Relaxed structures from a DFT study of V on Si's site at the C core of the basal 90° Shockley partial in SiC (P63mc)

They can include metastable forms and reference structures, such as a clean host or a free molecule. Learned potentials proposed many of the starting structures, and made any amorphous part.

The defect in the dipole's cell (C448Si447V, charge +1), relaxed in r2SCAN:
896
Lattice="19.5527 -20.1928 -1.5565 17.7566 20.1928 1.5522 0 0 12.3107" pbc="T T T"
Si 8.984 -2.41 -0.185
C 8.892 -5.508 -0.064
C 17.581 -17.965 -0.015
Si 19.369 -17.34 -0.01
C 19.455 -15.448 -0.011
Si 15.938 -14.796 -0.012
Si 21.241 -14.82 -0.011
C 15.97 -12.906 -0.012
C 21.283 -12.919 -0.013
Si 14.205 -12.278 -0.012
Si 19.511 -12.287 -0.012
Si 24.85 -12.303 -0.018
C 14.205 -10.404 -0.013
C 19.521 -10.395 -0.011
C 24.865 -10.395 -0.013
Si 12.43 -9.796 -0.015
Si 17.742 -9.766 -0.011
Si 23.083 -9.752 -0.012
Si 28.433 -9.757 -0.015
C 12.413 -7.921 -0.02
C 17.721 -7.873 -0.01
C 23.076 -7.843 -0.009
C 28.443 -7.829 -0.008
Si 8.884 -7.361 -0.036
Si 14.173 -7.289 -0.013
Si 19.49 -7.24 -0.009
Si 24.858 -7.195 -0.008
Si 30.235 -7.203 -0.016
C 14.131 -5.411 -0.01
C 19.435 -5.35 -0.008
C 24.829 -5.284 -0.003
C 30.262 -5.287 -0.021
Si 10.65 -4.903 -0.023
Si 5.412 -4.816 -0.024
Si 15.876 -4.751 -0.007
Si 21.201 -4.705 -0.009
Si 32.083 -4.688 -0.012
Si 26.619 -4.616 0.031
C 10.662 -3.068 -0.017
C 5.501 -2.923 -0.021
C 15.771 -2.858 0.001
C 21.083 -2.81 -0.011
C 32.166 -2.783 -0.017
Si 13.988 -2.26 0.003
Si 3.796 -2.239 0.008
Si 19.264 -2.198 -0.005
Si 24.641 -2.115 0.012
Si 30.377 -2.107 -0.029
C 13.758 -0.368 0.034
C 19.05 -0.313 -0.002
C 36.016 -0.303 -0.007
C 26.563 -2.683 0.091
C 4.067 -0.344 0.069
Si 11.956 0.223 0.054
Si 5.93 0.256 0.095
Si 27.169 0.537 0.371
V 9.312 0.223 1.166
C 8.09 -3.033 1.371
Si 25.077 0.534 1.404
C 20.233 -17.979 1.532
Si 22.037 -17.358 1.535
C 22.119 -15.463 1.529
C 16.806 -15.433 1.526
Si 18.583 -14.807 1.527
Si 23.916 -14.844 1.524
C 13.326 -12.884 1.528
C 18.623 -12.912 1.527
C 23.953 -12.935 1.523
Si 16.856 -12.282 1.526
Si 22.176 -12.291 1.526
C 11.549 -10.413 1.526
C 16.86 -10.399 1.527
C 22.19 -10.392 1.527
C 27.539 -10.405 1.524
Si 9.773 -9.813 1.523
Si 15.085 -9.78 1.527
Si 20.408 -9.76 1.528
Si 25.759 -9.75 1.526
C 9.765 -7.946 1.511
C 15.064 -7.896 1.525
C 20.391 -7.861 1.53
C 25.762 -7.829 1.53
Si 11.531 -7.335 1.525
Si 16.825 -7.259 1.529
Si 22.167 -7.223 1.53
Si 27.549 -7.185 1.535
C 6.261 -5.456 1.513
C 11.512 -5.471 1.528
C 16.772 -5.372 1.531
C 22.118 -5.329 1.531
C 27.558 -5.266 1.547
Si 8.035 -4.89 1.458
Si 13.247 -4.801 1.529
Si 18.527 -4.726 1.532
Si 23.892 -4.674 1.534
Si 29.386 -4.654 1.533
C 2.897 -2.868 1.538
C 13.171 -2.908 1.541
C 18.409 -2.833 1.534
C 23.774 -2.78 1.536
C 29.456 -2.758 1.533
Si 6.393 -2.364 1.513
Si 11.402 -2.352 1.524
Si 16.608 -2.218 1.541
Si 21.937 -2.174 1.533
Si 33.12 -2.173 1.526
C 1.354 -0.315 1.549
C 21.689 -0.292 1.53
C 33.364 -0.28 1.5
Si 19.89 0.328 1.54
Si 35.164 0.337 1.523
Si 29.927 0.394 1.524
C 8.921 2.147 1.461
C 3.354 2.198 1.549
C 19.721 2.22 1.542
Si 5.173 2.808 1.544
Si 10.758 2.758 1.531
Si 16.152 2.822 1.546
Si 21.467 2.865 1.54
Si 31.858 2.893 1.543
C 5.247 4.703 1.537
C 10.678 4.657 1.535
C 16.064 4.712 1.543
C 21.393 4.749 1.545
C 31.921 4.779 1.543
Si 7.051 5.32 1.515
Si 12.469 5.316 1.542
Si 17.836 5.355 1.543
Si 28.425 5.456 1.548
C 7.076 7.236 1.529
C 12.44 7.225 1.542
C 17.796 7.25 1.543
C 23.117 7.282 1.547
C 28.425 7.321 1.542
Si 10.654 7.859 1.539
Si 16.012 7.87 1.543
Si 21.34 7.886 1.544
Si 26.65 7.912 1.548
C 10.658 9.774 1.543
C 16.006 9.765 1.544
C 21.328 9.765 1.542
C 26.643 9.774 1.538
Si 14.23 10.403 1.544
Si 19.558 10.396 1.543
Si 24.867 10.379 1.539
C 24.866 12.249 1.534
C 14.253 12.309 1.547
C 19.573 12.288 1.544
Si 16.042 12.93 1.546
Si 21.348 12.897 1.541
C 16.099 14.825 1.548
C 21.393 14.782 1.541
Si 17.894 15.45 1.548
Si 27.662 -2.092 1.607
C 11.099 -0.465 1.593
C 16.381 -0.332 1.558
Si 3.157 0.308 1.563
Si 14.561 0.285 1.582
C 14.376 2.177 1.552
C 30.083 2.288 1.558
C 24.909 2.386 1.551
Si 26.661 2.99 1.602
C 26.663 4.846 1.573
Si 23.145 5.403 1.551
C 18.01 17.347 1.554
Si 16.259 17.995 1.551
C 6.821 -0.514 1.734
C 28.156 -0.239 1.737
C 8.274 -0.559 2.541
Si 8.832 -2.395 2.923
Si 8.884 -7.349 3.046
C 8.882 -5.484 3.022
Si 24.681 -2.119 3.044
C 24.407 -0.237 3.001
C 30.821 -0.249 3.014
Si 22.551 0.36 3.049
Si 7.917 2.761 3.003
C 7.945 4.665 3.042
C 17.576 -17.964 3.065
Si 19.366 -17.34 3.068
C 19.452 -15.447 3.066
Si 15.949 -14.783 3.066
Si 21.239 -14.819 3.066
C 15.977 -12.898 3.067
C 21.282 -12.918 3.065
Si 14.208 -12.28 3.068
Si 19.51 -12.287 3.066
Si 24.852 -12.304 3.061
C 14.207 -10.406 3.066
C 19.52 -10.395 3.067
C 24.866 -10.395 3.065
Si 12.433 -9.8 3.064
Si 17.741 -9.768 3.067
Si 23.083 -9.752 3.066
Si 28.433 -9.755 3.066
C 12.419 -7.931 3.059
C 17.72 -7.874 3.068
C 23.076 -7.843 3.068
C 28.443 -7.828 3.075
Si 14.175 -7.29 3.064
Si 19.489 -7.241 3.068
Si 24.858 -7.196 3.069
Si 30.236 -7.203 3.076
C 14.134 -5.411 3.065
C 19.434 -5.352 3.071
C 24.832 -5.287 3.069
C 30.264 -5.288 3.084
Si 10.626 -4.851 3.053
Si 5.415 -4.816 3.061
Si 15.876 -4.75 3.071
Si 21.199 -4.707 3.07
Si 32.09 -4.696 3.074
Si 26.622 -4.619 3.076
C 10.588 -2.952 3.063
C 5.512 -2.927 3.063
C 15.767 -2.854 3.077
C 21.077 -2.815 3.07
C 32.186 -2.801 3.078
C 26.571 -2.687 3.078
Si 13.979 -2.254 3.086
Si 3.794 -2.245 3.074
Si 19.262 -2.199 3.074
Si 30.414 -2.111 3.07
C 13.678 -0.369 3.133
C 4 -0.345 3.097
C 19.04 -0.315 3.072
C 36.007 -0.301 3.073
Si 0.508 0.323 3.091
Si 5.789 0.261 3.138
Si 17.242 0.311 3.084
Si 32.565 0.361 3.051
C 6.067 2.145 3.067
C 11.658 2.115 3.093
C 17.066 2.204 3.082
C 22.351 2.247 3.081
C 32.711 2.255 3.076
C 27.526 2.376 3.148
Si 13.455 2.783 3.093
Si 18.823 2.844 3.079
Si 24.069 2.929 3.101
Si 34.485 2.871 3.076
Si 29.276 2.998 3.093
C 13.373 4.679 3.082
C 18.738 4.73 3.081
C 24.028 4.801 3.101
C 29.299 4.85 3.082
Si 9.754 5.289 3.073
Si 15.156 5.336 3.083
Si 20.499 5.373 3.082
Si 25.781 5.443 3.107
Si 31.069 5.434 3.081
C 9.757 7.212 3.077
C 15.12 7.238 3.082
C 20.461 7.262 3.082
C 25.768 7.31 3.091
Si 7.976 7.87 3.073
Si 13.332 7.862 3.083
Si 18.682 7.878 3.082
Si 23.993 7.902 3.085
Si 29.31 7.915 3.082
C 13.331 9.767 3.083
C 18.672 9.766 3.082
C 23.983 9.769 3.079
Si 11.553 10.422 3.082
Si 16.899 10.4 3.082
Si 22.211 10.389 3.08
C 11.57 12.345 3.085
C 16.92 12.298 3.084
C 22.218 12.271 3.079
Si 18.701 12.918 3.083
Si 23.991 12.864 3.072
Si 13.368 12.953 3.084
C 18.758 14.809 3.085
C 13.414 14.852 3.085
Si 20.542 15.428 3.083
Si 15.224 15.468 3.086
C 15.333 17.366 3.087
Si 18.916 17.98 3.093
Si 11.797 0.216 3.199
Si 27.875 0.564 3.443
Si 8.343 0.23 4.349
C 8.064 -3.01 4.505
Si 29.971 0.539 4.472
C 8.79 2.09 4.511
C 20.232 -17.978 4.605
Si 22.034 -17.356 4.61
C 22.118 -15.462 4.604
C 16.804 -15.435 4.605
Si 18.582 -14.809 4.606
Si 23.914 -14.843 4.599
C 13.322 -12.891 4.606
C 18.623 -12.913 4.606
C 23.952 -12.934 4.599
Si 16.856 -12.282 4.606
Si 22.176 -12.291 4.603
C 11.55 -10.413 4.603
C 16.86 -10.398 4.606
C 22.19 -10.392 4.605
C 27.539 -10.405 4.602
Si 9.773 -9.814 4.599
Si 15.085 -9.778 4.605
Si 20.408 -9.759 4.606
Si 25.76 -9.749 4.604
C 9.767 -7.949 4.584
C 15.063 -7.893 4.604
C 20.393 -7.859 4.607
C 25.761 -7.827 4.608
Si 11.531 -7.332 4.591
Si 16.825 -7.258 4.606
Si 22.17 -7.221 4.607
Si 27.545 -7.175 4.614
C 6.26 -5.46 4.595
C 11.511 -5.465 4.585
C 16.772 -5.372 4.609
C 22.125 -5.324 4.608
C 27.535 -5.242 4.626
Si 8.024 -4.877 4.56
Si 13.252 -4.805 4.605
Si 18.526 -4.727 4.61
Si 23.903 -4.667 4.607
Si 29.34 -4.603 4.609
C 2.901 -2.862 4.615
C 13.185 -2.922 4.615
C 18.409 -2.834 4.612
C 23.808 -2.765 4.599
C 29.338 -2.63 4.605
Si 11.423 -2.374 4.633
Si 6.382 -2.298 4.607
Si 16.611 -2.219 4.616
Si 21.948 -2.172 4.603
Si 33.131 -2.174 4.608
C 1.372 -0.316 4.635
C 16.396 -0.332 4.62
C 21.689 -0.293 4.579
C 33.365 -0.282 4.606
Si 14.588 0.286 4.639
Si 19.889 0.328 4.601
Si 35.162 0.338 4.615
Si 25.117 0.387 4.6
C 3.369 2.191 4.633
C 14.394 2.179 4.624
C 19.716 2.22 4.617
C 24.956 2.285 4.632
C 30.141 2.39 4.621
Si 10.684 2.694 4.608
Si 5.194 2.793 4.633
Si 16.161 2.825 4.622
Si 21.46 2.865 4.617
Si 31.891 2.936 4.617
C 10.652 4.622 4.614
C 5.253 4.694 4.619
C 16.069 4.713 4.62
C 21.39 4.751 4.621
C 26.661 4.833 4.649
C 31.94 4.808 4.618
Si 7.056 5.312 4.6
Si 12.452 5.3 4.619
Si 17.839 5.357 4.62
Si 23.139 5.415 4.627
Si 28.425 5.445 4.631
C 7.078 7.232 4.61
C 12.434 7.217 4.619
C 17.798 7.252 4.621
C 23.113 7.29 4.624
C 28.425 7.314 4.623
Si 10.653 7.86 4.617
Si 16.013 7.871 4.62
Si 21.338 7.89 4.621
Si 26.65 7.911 4.626
C 10.657 9.775 4.62
C 16.007 9.766 4.621
C 21.327 9.767 4.619
C 26.643 9.772 4.616
Si 14.23 10.406 4.621
Si 19.557 10.397 4.621
Si 24.868 10.381 4.617
C 14.252 12.312 4.623
C 19.573 12.288 4.621
C 24.868 12.254 4.611
Si 16.042 12.931 4.623
Si 21.348 12.898 4.619
C 16.099 14.826 4.624
C 21.395 14.783 4.619
Si 17.894 15.452 4.625
C 18.01 17.351 4.63
Si 16.256 17.995 4.628
Si 27.379 -2.063 4.674
C 6.597 -0.394 4.686
Si 3.19 0.301 4.66
Si 26.667 2.972 4.675
C 11.018 -0.541 4.838
C 26.892 -0.232 4.798
C 9.487 -0.559 5.53
Si 8.978 -2.393 5.982
C 17.581 -17.965 6.14
Si 19.369 -17.341 6.145
C 19.455 -15.449 6.144
Si 15.938 -14.796 6.144
Si 21.241 -14.821 6.144
C 15.97 -12.906 6.144
C 21.283 -12.919 6.143
Si 14.206 -12.278 6.143
Si 19.511 -12.287 6.144
Si 24.851 -12.304 6.137
C 14.205 -10.404 6.143
C 19.521 -10.395 6.144
C 24.865 -10.395 6.142
Si 12.43 -9.796 6.142
Si 17.742 -9.766 6.144
Si 23.083 -9.752 6.144
Si 28.433 -9.756 6.141
C 12.413 -7.921 6.137
C 17.721 -7.873 6.145
C 23.076 -7.843 6.146
C 28.443 -7.829 6.147
Si 8.884 -7.36 6.121
Si 14.173 -7.288 6.143
Si 19.49 -7.241 6.146
Si 24.858 -7.195 6.147
Si 30.236 -7.203 6.139
C 8.892 -5.508 6.094
C 14.132 -5.409 6.147
C 19.436 -5.35 6.147
C 30.262 -5.287 6.135
Si 10.647 -4.895 6.138
Si 5.41 -4.814 6.132
Si 15.877 -4.751 6.149
Si 21.201 -4.705 6.147
Si 32.083 -4.688 6.143
C 10.655 -3.062 6.148
C 5.495 -2.924 6.132
C 21.084 -2.81 6.144
C 32.166 -2.783 6.138
Si 19.265 -2.198 6.149
Si 30.377 -2.107 6.126
C 24.23 -0.261 6.104
C 36.018 -0.303 6.147
C 30.645 -0.216 6.079
Si 22.486 0.351 6.129
Si 32.499 0.371 6.124
C 11.686 2.12 6.144
Si 7.946 2.734 6.104
C 7.955 4.651 6.131
Si 9.758 5.289 6.149
C 24.829 -5.284 6.152
Si 26.619 -4.616 6.187
C 15.774 -2.859 6.156
C 26.563 -2.683 6.247
Si 13.993 -2.258 6.16
Si 3.793 -2.238 6.163
Si 24.64 -2.115 6.167
C 13.782 -0.369 6.182
C 4.059 -0.344 6.223
C 19.05 -0.313 6.151
Si 11.994 0.228 6.225
Si 0.504 0.323 6.163
Si 17.238 0.311 6.164
C 6.097 2.145 6.185
C 17.064 2.203 6.163
C 22.342 2.246 6.152
C 32.699 2.256 6.154
C 27.513 2.353 6.227
Si 13.465 2.797 6.155
Si 18.823 2.841 6.159
Si 24.063 2.933 6.155
Si 29.267 2.945 6.175
Si 34.481 2.867 6.157
C 13.38 4.688 6.157
C 18.738 4.728 6.16
C 24.025 4.802 6.159
C 29.292 4.818 6.168
Si 15.16 5.34 6.158
Si 20.499 5.372 6.161
Si 25.781 5.441 6.181
Si 31.063 5.423 6.159
C 9.758 7.214 6.154
C 15.122 7.24 6.159
C 20.461 7.262 6.16
C 25.768 7.308 6.167
Si 7.977 7.871 6.151
Si 13.334 7.862 6.157
Si 18.682 7.878 6.16
Si 23.992 7.901 6.163
Si 29.31 7.916 6.159
C 13.334 9.766 6.159
C 18.672 9.766 6.16
C 23.983 9.769 6.157
Si 11.556 10.417 6.16
Si 16.899 10.4 6.16
Si 22.211 10.389 6.158
C 11.575 12.333 6.163
C 16.92 12.299 6.161
C 22.218 12.271 6.157
Si 13.37 12.95 6.164
Si 18.701 12.919 6.161
Si 23.991 12.863 6.151
C 13.42 14.849 6.167
C 18.758 14.811 6.162
Si 20.543 15.431 6.161
Si 15.227 15.467 6.165
C 15.339 17.365 6.168
Si 18.919 17.981 6.171
Si 5.927 0.25 6.28
Si 27.168 0.537 6.526
Si 9.412 0.207 7.363
C 8.073 -3.031 7.521
Si 8.03 -4.883 7.613
Si 25.077 0.534 7.559
C 8.967 2.097 7.573
C 20.232 -17.979 7.687
Si 22.036 -17.359 7.689
C 22.119 -15.464 7.684
C 16.806 -15.433 7.682
Si 18.583 -14.808 7.682
Si 23.916 -14.845 7.677
C 13.326 -12.884 7.683
C 18.623 -12.912 7.682
C 23.953 -12.936 7.678
Si 16.856 -12.282 7.682
Si 22.176 -12.292 7.681
C 11.549 -10.413 7.681
C 16.86 -10.399 7.682
C 22.191 -10.392 7.683
C 27.54 -10.406 7.679
Si 9.773 -9.812 7.679
Si 15.085 -9.78 7.682
Si 20.408 -9.76 7.683
Si 25.76 -9.75 7.681
C 9.766 -7.946 7.666
C 15.064 -7.896 7.681
C 20.391 -7.861 7.685
C 25.762 -7.829 7.685
Si 11.531 -7.332 7.681
Si 16.825 -7.259 7.684
Si 22.167 -7.224 7.685
Si 27.549 -7.185 7.691
C 6.258 -5.457 7.669
C 11.511 -5.469 7.684
C 16.773 -5.372 7.687
C 22.118 -5.329 7.687
C 27.558 -5.266 7.702
Si 13.245 -4.793 7.685
Si 18.528 -4.727 7.687
Si 23.892 -4.674 7.689
Si 29.386 -4.654 7.688
C 2.894 -2.87 7.693
C 13.17 -2.9 7.697
C 18.412 -2.833 7.689
C 23.774 -2.78 7.691
C 29.456 -2.758 7.688
Si 6.374 -2.36 7.678
Si 11.401 -2.317 7.681
Si 16.612 -2.218 7.696
Si 21.937 -2.174 7.688
Si 33.12 -2.173 7.681
C 11.158 -0.425 7.742
C 1.349 -0.316 7.704
C 16.389 -0.332 7.713
C 21.688 -0.292 7.686
C 33.365 -0.281 7.655
Si 3.151 0.305 7.72
Si 14.574 0.284 7.736
Si 19.889 0.328 7.696
Si 35.165 0.336 7.678
Si 29.927 0.394 7.679
C 3.353 2.196 7.705
C 14.379 2.177 7.707
C 19.721 2.22 7.698
C 30.083 2.288 7.713
C 24.909 2.386 7.707
Si 5.176 2.803 7.7
Si 10.752 2.761 7.674
Si 16.153 2.823 7.702
Si 21.466 2.865 7.695
Si 31.858 2.893 7.698
C 5.247 4.701 7.692
C 10.686 4.661 7.689
C 16.065 4.712 7.698
C 21.393 4.749 7.7
C 26.663 4.846 7.729
C 31.921 4.779 7.698
Si 7.052 5.316 7.668
Si 12.469 5.319 7.696
Si 17.837 5.356 7.698
Si 23.145 5.403 7.706
Si 28.425 5.456 7.703
C 7.076 7.234 7.685
C 12.443 7.228 7.697
C 17.796 7.251 7.698
C 23.117 7.282 7.702
C 28.425 7.32 7.698
Si 10.655 7.859 7.695
Si 16.013 7.871 7.699
Si 21.34 7.886 7.699
Si 26.65 7.912 7.703
C 10.658 9.774 7.698
C 16.007 9.765 7.699
C 21.328 9.765 7.697
C 26.643 9.774 7.693
Si 14.23 10.404 7.699
Si 19.558 10.396 7.698
Si 24.867 10.38 7.695
C 24.866 12.25 7.689
C 14.253 12.31 7.702
C 19.573 12.288 7.699
Si 16.042 12.93 7.701
Si 21.348 12.898 7.696
C 16.099 14.825 7.703
C 21.392 14.782 7.696
Si 17.894 15.45 7.703
C 18.011 17.348 7.707
Si 16.26 17.995 7.705
Si 27.662 -2.092 7.763
Si 26.661 2.99 7.757
C 6.747 -0.523 7.907
C 28.156 -0.239 7.892
C 8.273 -0.53 8.615
Si 8.81 -2.361 9.061
Si 7.936 2.727 9.128
C 17.576 -17.964 9.22
Si 19.365 -17.34 9.223
C 19.452 -15.447 9.222
Si 15.949 -14.783 9.222
Si 21.238 -14.819 9.221
C 15.977 -12.898 9.222
C 21.282 -12.919 9.22
Si 14.208 -12.28 9.223
Si 19.51 -12.287 9.222
Si 24.853 -12.306 9.215
C 14.207 -10.407 9.222
C 19.52 -10.395 9.222
C 24.867 -10.396 9.22
Si 12.433 -9.8 9.219
Si 17.741 -9.768 9.222
Si 23.083 -9.753 9.222
Si 28.433 -9.756 9.221
C 12.42 -7.931 9.214
C 17.72 -7.875 9.223
C 23.076 -7.843 9.224
C 28.443 -7.829 9.23
Si 8.883 -7.347 9.2
Si 14.175 -7.289 9.218
Si 19.489 -7.241 9.224
Si 24.859 -7.197 9.224
Si 30.236 -7.203 9.231
C 8.88 -5.484 9.175
C 14.135 -5.41 9.219
C 19.434 -5.352 9.226
C 24.832 -5.287 9.225
C 30.264 -5.288 9.239
Si 5.41 -4.822 9.217
Si 10.619 -4.841 9.202
Si 15.877 -4.749 9.225
Si 21.199 -4.707 9.226
Si 32.09 -4.696 9.229
Si 26.622 -4.619 9.231
C 5.499 -2.941 9.224
C 10.574 -2.943 9.208
C 15.772 -2.855 9.232
C 21.078 -2.815 9.226
C 32.186 -2.801 9.233
C 26.571 -2.687 9.234
Si 13.986 -2.252 9.238
Si 3.787 -2.249 9.233
Si 19.262 -2.199 9.23
Si 24.681 -2.119 9.2
Si 30.414 -2.111 9.225
C 19.04 -0.315 9.229
C 36.006 -0.302 9.229
C 24.407 -0.237 9.156
C 30.822 -0.249 9.169
Si 0.506 0.322 9.247
Si 17.242 0.311 9.242
Si 22.551 0.36 9.204
Si 32.566 0.36 9.206
C 6.067 2.133 9.222
C 11.659 2.116 9.244
C 17.065 2.204 9.239
C 22.351 2.247 9.237
C 32.711 2.255 9.231
Si 13.453 2.784 9.246
Si 18.822 2.843 9.235
Si 34.485 2.87 9.231
Si 29.276 2.997 9.248
C 7.952 4.645 9.185
C 13.374 4.681 9.237
C 18.738 4.73 9.236
C 29.299 4.85 9.238
Si 9.757 5.284 9.222
Si 15.156 5.336 9.238
Si 20.499 5.373 9.238
Si 31.069 5.434 9.237
C 9.757 7.21 9.232
C 15.12 7.239 9.238
C 20.461 7.262 9.238
C 25.768 7.31 9.246
Si 7.977 7.869 9.226
Si 13.333 7.863 9.238
Si 18.682 7.878 9.237
Si 23.992 7.902 9.241
Si 29.31 7.915 9.237
C 13.332 9.768 9.239
C 18.672 9.765 9.237
C 23.983 9.769 9.234
Si 11.554 10.422 9.238
Si 16.899 10.399 9.238
Si 22.211 10.389 9.235
C 11.57 12.345 9.241
C 16.92 12.298 9.239
C 22.217 12.27 9.234
Si 18.7 12.918 9.239
Si 23.99 12.865 9.228
Si 13.368 12.952 9.239
C 18.756 14.809 9.24
C 13.414 14.852 9.24
Si 20.54 15.427 9.238
Si 15.225 15.468 9.242
C 15.333 17.366 9.242
Si 18.914 17.98 9.248
C 13.702 -0.368 9.292
C 3.976 -0.349 9.262
Si 5.763 0.242 9.293
Si 11.836 0.215 9.324
C 27.526 2.376 9.304
Si 24.069 2.929 9.256
C 24.028 4.8 9.256
Si 25.781 5.443 9.262
Si 27.875 0.564 9.598
Si 8.334 0.213 10.424
Si 29.971 0.539 10.627
C 9.767 -7.948 10.738
Si 11.531 -7.331 10.743
C 11.51 -5.464 10.734
Si 8.021 -4.877 10.709
C 8.059 -3.011 10.652
C 21.689 -0.293 10.735
C 8.79 2.082 10.665
Si 7.059 5.303 10.742
C 20.232 -17.977 10.761
Si 22.034 -17.355 10.764
C 22.118 -15.462 10.759
C 16.804 -15.435 10.761
Si 18.582 -14.809 10.762
Si 23.915 -14.843 10.752
C 13.322 -12.891 10.762
C 18.623 -12.913 10.761
C 23.953 -12.935 10.753
Si 16.856 -12.282 10.762
Si 22.176 -12.291 10.758
C 11.55 -10.413 10.758
C 16.86 -10.398 10.762
C 22.191 -10.392 10.76
C 27.539 -10.407 10.756
Si 9.773 -9.813 10.753
Si 15.085 -9.778 10.76
Si 20.408 -9.759 10.761
Si 25.76 -9.75 10.759
C 15.063 -7.893 10.759
C 20.393 -7.859 10.762
C 25.761 -7.828 10.764
Si 16.825 -7.258 10.762
Si 22.17 -7.221 10.763
Si 27.545 -7.176 10.769
C 6.258 -5.464 10.75
C 16.772 -5.372 10.764
C 22.125 -5.324 10.764
C 27.535 -5.242 10.781
Si 13.252 -4.806 10.757
Si 18.526 -4.727 10.765
Si 23.903 -4.667 10.762
Si 29.34 -4.603 10.764
C 2.898 -2.864 10.775
C 13.186 -2.923 10.766
C 18.409 -2.834 10.769
C 23.808 -2.765 10.754
C 29.338 -2.63 10.76
Si 11.423 -2.381 10.769
Si 6.378 -2.303 10.757
Si 16.611 -2.219 10.773
Si 21.948 -2.172 10.758
Si 33.13 -2.174 10.764
Si 27.379 -2.063 10.829
C 6.6 -0.405 10.834
C 1.366 -0.316 10.795
C 16.395 -0.332 10.783
C 33.364 -0.282 10.761
Si 3.181 0.301 10.817
Si 14.587 0.286 10.798
Si 19.888 0.328 10.758
Si 35.162 0.337 10.771
Si 25.117 0.387 10.755
C 3.367 2.191 10.788
C 14.39 2.178 10.782
C 19.716 2.22 10.772
C 24.956 2.285 10.788
C 30.141 2.39 10.776
Si 10.68 2.691 10.752
Si 5.193 2.79 10.777
Si 16.159 2.824 10.778
Si 21.46 2.865 10.773
Si 31.891 2.935 10.772
Si 26.667 2.971 10.831
C 10.652 4.62 10.767
C 5.254 4.691 10.771
C 16.068 4.713 10.776
C 21.39 4.751 10.776
C 26.661 4.832 10.804
C 31.94 4.808 10.774
Si 12.452 5.298 10.772
Si 17.839 5.356 10.776
Si 23.139 5.415 10.782
Si 28.425 5.445 10.786
C 7.079 7.226 10.762
C 12.434 7.216 10.774
C 17.797 7.251 10.776
C 23.113 7.29 10.779
C 28.425 7.314 10.778
Si 10.652 7.858 10.771
Si 16.013 7.871 10.776
Si 21.338 7.889 10.777
Si 26.65 7.911 10.781
C 10.657 9.774 10.775
C 16.007 9.765 10.777
C 21.327 9.767 10.775
C 26.643 9.772 10.771
Si 14.23 10.406 10.777
Si 19.557 10.396 10.776
Si 24.868 10.381 10.772
C 14.252 12.312 10.778
C 19.572 12.287 10.777
C 24.867 12.253 10.766
Si 16.042 12.931 10.778
Si 21.346 12.896 10.774
C 16.098 14.826 10.78
C 21.39 14.779 10.775
Si 17.894 15.451 10.78
C 18.009 17.35 10.786
Si 16.256 17.995 10.784
C 11.035 -0.545 10.956
C 26.892 -0.232 10.954
C 9.52 -0.585 11.591
C 30.645 -0.216 12.234
Si 7.93 2.74 12.242
C 24.231 -0.261 12.259
Si 0.502 0.324 12.321
Si 17.237 0.311 12.322
Si 22.487 0.351 12.285
Si 32.498 0.371 12.279
C 6.091 2.145 12.339
C 11.671 2.114 12.305
C 17.063 2.203 12.319
C 22.343 2.246 12.307
C 32.699 2.256 12.31
Si 13.462 2.793 12.312
Si 18.823 2.841 12.315
Si 24.064 2.933 12.31
Si 29.267 2.945 12.331
Si 34.481 2.868 12.313
C 7.954 4.653 12.284
C 13.375 4.684 12.313
C 18.738 4.728 12.315
C 24.026 4.802 12.314
C 29.292 4.818 12.324
Si 9.757 5.288 12.3
Si 15.158 5.338 12.313
Si 20.499 5.372 12.316
Si 25.781 5.441 12.336
Si 31.063 5.423 12.315
C 9.758 7.212 12.31
C 15.121 7.239 12.314
C 20.461 7.262 12.316
C 25.768 7.308 12.322
Si 7.977 7.869 12.304
Si 13.333 7.861 12.312
Si 18.682 7.878 12.315
Si 23.992 7.901 12.318
Si 29.31 7.916 12.315
C 13.333 9.765 12.314
C 18.672 9.765 12.315
C 23.983 9.769 12.312
Si 11.556 10.417 12.315
Si 16.898 10.399 12.316
Si 22.21 10.388 12.313
C 11.575 12.333 12.319
C 16.92 12.298 12.317
C 22.217 12.269 12.312
Si 13.37 12.95 12.319
Si 18.7 12.918 12.316
Si 23.991 12.861 12.306
C 13.42 14.849 12.322
C 18.757 14.81 12.318
Si 20.541 15.429 12.317
Si 15.227 15.467 12.321
C 15.339 17.365 12.323
Si 18.917 17.98 12.329
C 27.513 2.353 12.382
